Relaxed point defects in WNb2Si2 (P4/mbm)

Each is one defect in a periodic cell, named by the atoms that it adds and removes. Nearby atoms may have rearranged, and its site needn't be the most stable one. Unless it was free, the lattice is the bulk crystal's, which may come from another functional.

One Nb vacancy (Nb23Si24W12), relaxed in r2SCAN:
59
Lattice="6.5802 6.5802 0 -6.5802 6.5802 0 0 0 10.5859" pbc="T T T"
Si 0.893 2.511 0.09
Si -0.779 4.183 0.09
Si 2.318 5.608 0.187
Nb -1.145 2.145 1.764
Nb -2.191 5.481 1.764
Nb 4.443 5.466 1.764
Nb -4.39 7.679 1.764
Nb 2.176 7.733 1.764
Nb -1.116 8.754 1.764
Nb 1.128 10.998 1.764
Si 2.318 5.608 3.342
Si 0.893 2.511 3.439
Si -0.779 4.183 3.439
W -0.002 0.031 3.55
W -3.259 3.288 3.55
Si -4.146 5.725 3.536
W -0.007 6.602 3.539
Si -2.433 7.437 3.534
Si 4.109 7.399 3.543
Si 0.863 9.036 3.531
W -3.268 9.864 3.539
Si -0.834 10.734 3.531
Nb -1.118 2.172 5.255
Nb 1.131 4.421 5.297
Nb -2.17 5.443 5.28
Nb 4.387 5.45 5.277
Nb -4.427 7.7 5.28
Nb 2.159 7.677 5.277
Nb -1.116 8.754 5.286
Nb 1.124 10.994 5.3
W 0 0.005 7.057
Si 0.852 2.436 7.057
W -3.285 3.29 7.057
W 3.292 3.299 7.057
Si -0.854 4.143 7.057
Si -4.135 5.735 7.057
Si 2.442 5.732 7.057
W 0.008 6.583 7.057
Si -2.433 7.437 7.057
Si 4.156 7.446 7.057
Si 0.864 9.01 7.057
Si -0.86 10.734 7.057
Nb 1.131 4.421 8.818
Nb -2.17 5.443 8.834
Nb 4.387 5.45 8.837
Nb -4.427 7.7 8.834
Nb 2.159 7.677 8.837
Nb -1.116 8.754 8.828
Nb 1.124 10.994 8.815
Nb -1.118 2.172 8.859
W -0.002 0.031 10.565
W -3.259 3.288 10.565
Si -4.146 5.725 10.579
W -0.007 6.602 10.576
Si -2.433 7.437 10.58
Si 4.109 7.399 10.571
Si 0.863 9.036 10.584
W -3.268 9.864 10.576
Si -0.834 10.734 10.584

One W vacancy (Nb24Si24W11), relaxed in r2SCAN:
59
Lattice="6.5802 6.5802 0 -6.5802 6.5802 0 0 0 10.5859" pbc="T T T"
Si 0.814 2.339 0
W -3.29 3.29 0
W 3.29 3.29 0
Si -0.838 4.121 0
Si 2.459 5.742 0
Si -4.242 5.766 0
W 0 6.58 0
Si -2.459 7.418 0
Si 4.242 7.394 0
Si 0.838 9.039 0
Si -0.814 10.822 0
Nb 1.13 4.389 1.738
Nb -2.192 5.451 1.738
Nb 2.192 7.71 1.738
Nb -1.13 8.772 1.738
Nb -1.13 2.173 1.78
Nb 4.407 5.45 1.78
Nb -4.407 7.71 1.78
Nb 1.13 10.987 1.78
Si 0.842 2.432 3.534
W -3.29 3.29 3.486
W 3.29 3.29 3.486
Si -0.85 4.156 3.511
Si -4.148 5.738 3.534
Si 2.424 5.73 3.511
W 0 6.58 3.494
Si -2.424 7.43 3.511
Si 4.148 7.422 3.534
Si 0.85 9.005 3.511
Si -0.842 10.728 3.534
W 0 0 3.631
Nb -1.141 2.19 5.293
Nb 1.126 4.417 5.293
Nb 4.391 5.439 5.293
Nb -2.163 5.454 5.293
Nb -4.391 7.721 5.293
Nb 2.163 7.706 5.293
Nb -1.126 8.743 5.293
Nb 1.141 10.971 5.293
W 0 0 6.955
Si 0.842 2.432 7.052
W -3.29 3.29 7.1
W 3.29 3.29 7.1
Si -0.85 4.156 7.075
Si -4.148 5.738 7.052
Si 2.424 5.73 7.075
W 0 6.58 7.092
Si -2.424 7.43 7.075
Si 4.148 7.422 7.052
Si 0.85 9.005 7.075
Si -0.842 10.728 7.052
Nb -1.13 2.173 8.806
Nb 1.13 4.389 8.848
Nb -2.192 5.451 8.848
Nb 4.407 5.45 8.806
Nb -4.407 7.71 8.806
Nb 2.192 7.71 8.848
Nb -1.13 8.772 8.848
Nb 1.13 10.987 8.806

One Si vacancy (Nb24Si23W12), relaxed in r2SCAN:
59
Lattice="6.5802 6.5802 0 -6.5802 6.5802 0 0 0 10.5859" pbc="T T T"
Si 0.859 2.444 0
W 3.288 3.326 0
Si -0.846 4.149 0
Si -4.147 5.723 0
W 0.036 6.578 0
W 6.557 6.586 0
Si 4.044 7.335 0
Si -2.433 7.437 0
Si 0.863 9.015 0
W 3.296 9.847 0
Si -0.856 10.733 0
Nb -1.139 2.151 1.733
Nb 1.144 4.434 1.692
Nb 4.403 5.429 1.753
Nb -2.177 5.464 1.756
Nb -4.406 7.694 1.756
Nb 2.139 7.693 1.753
Nb -1.124 8.746 1.757
Nb 1.122 10.992 1.761
W -0.003 0.015 3.519
Si 0.867 2.46 3.504
W -3.275 3.287 3.519
Si -0.83 4.157 3.504
Si -4.143 5.728 3.529
Si 2.432 5.722 3.488
W 0.007 6.589 3.503
Si -2.434 7.436 3.528
Si 4.144 7.434 3.528
Si 0.863 9.022 3.526
W -3.281 9.877 3.503
Si -0.848 10.733 3.526
Nb -1.112 2.178 5.293
Nb 1.138 4.428 5.293
Nb -2.164 5.456 5.293
Nb 4.402 5.457 5.293
Nb -4.414 7.706 5.293
Nb 2.167 7.692 5.293
Nb -1.112 8.758 5.293
Nb 1.117 10.988 5.293
W -0.003 0.015 7.067
Si 0.867 2.46 7.082
W -3.275 3.287 7.067
Si -0.83 4.157 7.082
Si -4.143 5.728 7.057
Si 2.432 5.722 7.098
W 0.007 6.589 7.083
Si -2.434 7.436 7.058
Si 4.144 7.434 7.058
Si 0.863 9.022 7.06
W -3.281 9.877 7.083
Si -0.848 10.733 7.06
Nb 4.403 5.429 8.833
Nb -2.177 5.464 8.83
Nb -4.406 7.694 8.83
Nb 2.139 7.693 8.833
Nb -1.124 8.746 8.829
Nb 1.122 10.992 8.825
Nb -1.139 2.151 8.853
Nb 1.144 4.434 8.894
